Relaxed surfaces of NaTaTe2 (P63/mmc)

Miller indices refer to the conventional cell with roughly a = 3.7 Å, c = 16.1 Å. A slab's termination, or an adsorbate's site, needn't be the most stable one. Unless it was free, the lattice is the bulk crystal's, which may come from another functional.

A (10-10) slab (8 Na, 8 Ta and 16 Te atoms), relaxed in r2SCAN+rVV10:
32
Lattice="3.7782 0 0 0 16.0532 0 0 0 27.9881" pbc="T T F"
Na 0 8.591 7.231
Te 1.889 6.29 7.729
Te 1.889 2.612 8.42
Ta 0 4.595 9.006
Te 0 13.686 9.623
Te 0 10.239 9.653
Na 1.889 16.004 10.197
Na 1.889 7.918 10.435
Ta 1.889 12.007 10.822
Ta 1.889 3.64 11.044
Te 0 5.643 11.636
Te 0 1.777 11.919
Te 1.889 10.131 12.879
Te 1.889 13.644 13.066
Na 0 7.814 13.837
Ta 0 3.789 13.88
Ta 0 11.816 14.108
Na 0 15.841 14.151
Te 1.889 5.617 14.922
Te 1.889 2.104 15.109
Te 0 9.803 16.069
Te 0 13.669 16.352
Ta 1.889 11.667 16.944
Ta 1.889 3.98 17.167
Na 1.889 15.945 17.553
Na 1.889 7.978 17.791
Te 0 2.213 18.335
Te 0 5.659 18.365
Ta 0 12.621 18.982
Te 1.889 10.638 19.568
Te 1.889 14.317 20.259
Na 0 0.564 20.757

A (10-10) slab (8 Na, 8 Ta and 16 Te atoms), relaxed in r2SCAN+rVV10:
32
Lattice="3.7782 0 0 0 16.0532 0 0 0 26.8974" pbc="T T F"
Te 0 10.333 7.248
Te 0 13.747 7.248
Na 1.889 8.141 8.119
Na 1.889 15.939 8.119
Ta 1.889 12.04 8.462
Te 0 2.088 9.38
Te 0 5.938 9.38
Ta 1.889 4.013 10.043
Te 1.889 10.279 10.626
Te 1.889 13.801 10.626
Na 0 0.02 11.642
Na 0 8.006 11.642
Ta 0 12.04 11.74
Ta 0 4.013 12.067
Te 1.889 2.162 13.013
Te 1.889 5.864 13.013
Te 0 10.189 13.884
Te 0 13.891 13.884
Ta 1.889 12.04 14.831
Ta 1.889 4.013 15.158
Na 1.889 8.047 15.255
Na 1.889 16.033 15.255
Te 0 2.252 16.271
Te 0 5.774 16.271
Ta 0 12.04 16.854
Te 1.889 10.115 17.518
Te 1.889 13.965 17.518
Ta 0 4.013 18.436
Na 0 0.114 18.778
Na 0 7.912 18.778
Te 1.889 2.307 19.649
Te 1.889 5.72 19.649

A (0001) slab (4 Na, 4 Ta and 8 Te atoms), relaxed in r2SCAN+rVV10:
16
Lattice="3.7782 0 0 0 6.544 0 0 0 30.9532" pbc="T T F"
Na 0 6.528 7.684
Te 0 2.211 9.682
Te 1.889 5.426 9.731
Ta 0 0.033 11.45
Ta 1.889 3.239 11.456
Te 0 2.183 13.234
Te 1.889 5.451 13.201
Na 1.889 3.288 15.487
Na 0 6.528 15.466
Te 1.889 1.089 17.719
Te 0 4.365 17.752
Ta 0 0.033 19.497
Ta 1.889 3.239 19.504
Te 0 4.39 21.222
Te 1.889 1.061 21.272
Na 1.889 3.288 23.27

A (10-12) slab (8 Na, 8 Ta and 16 Te atoms), relaxed in r2SCAN+rVV10 with the first 12 atoms held:
32
Lattice="3.7782 0 0 0 17.3358 0 0 0 27.0197" pbc="T T F"
Te 0 8.697 11.836
Na 1.889 6.198 11.995
Na 0 14.866 11.995
Te 0 3.698 12.154
Te 0 11.954 13.164
Ta 0 1.246 13.51
Ta 1.889 9.914 13.51
Te 1.889 16.542 13.856
Te 1.889 7.462 14.866
Na 0 4.962 15.025
Na 1.889 13.63 15.025
Te 1.889 2.463 15.184
Te 1.889 2.023 7.975
Na 0 7.977 8.612
Te 1.889 10.285 8.657
Na 1.889 16.186 8.793
Te 1.889 5.687 8.917
Ta 0 3.648 9.261
Te 1.889 13.35 10.149
Ta 0 11.222 10.486
Ta 1.889 2.13 10.814
Te 0 0.123 10.881
Te 1.889 11.037 16.139
Ta 0 9.03 16.206
Ta 1.889 17.274 16.533
Te 0 15.146 16.87
Ta 1.889 7.512 17.758
Te 0 5.473 18.103
Na 0 12.31 18.227
Te 0 0.875 18.363
Na 1.889 3.183 18.408
Te 0 9.137 19.045

A (10-13) slab (8 Na, 8 Ta and 16 Te atoms), relaxed in r2SCAN+rVV10 with the first 15 atoms held:
32
Lattice="3.7782 0 0 1.8891 18.8165 0 0 0 27.4618" pbc="T T F"
Ta 3.778 10.272 11.637
Te 1.889 12.341 11.624
Te 3.778 2.648 12.089
Na 1.889 5.141 12.335
Te 3.778 7.634 12.581
Ta 3.778 0.01 13.033
Te 3.778 16.758 13.046
Na 3.778 13.696 13.731
Ta 1.889 8.565 14.429
Te 3.778 10.634 14.416
Te 1.889 0.941 14.881
Na 3.778 3.434 15.127
Te 1.889 5.927 15.373
Te 1.889 15.051 15.838
Ta 3.778 17.12 15.825
Te 1.889 1.723 7.694
Na 3.778 17.61 7.927
Ta 3.778 3.03 9.271
Te 1.889 5.095 9.292
Na 3.778 7.375 9.285
Te 1.889 9.621 9.661
Te 1.889 18.019 10.233
Ta 1.889 1.252 10.534
Na 1.889 15.193 11.119
Na 1.889 12.203 16.547
Ta 3.778 7.338 16.917
Te 1.889 9.346 17.184
Te 1.889 17.795 17.78
Te 3.778 3.468 18.209
Ta 1.889 5.536 18.206
Na 1.889 1.192 18.39
Te 3.778 6.933 19.707
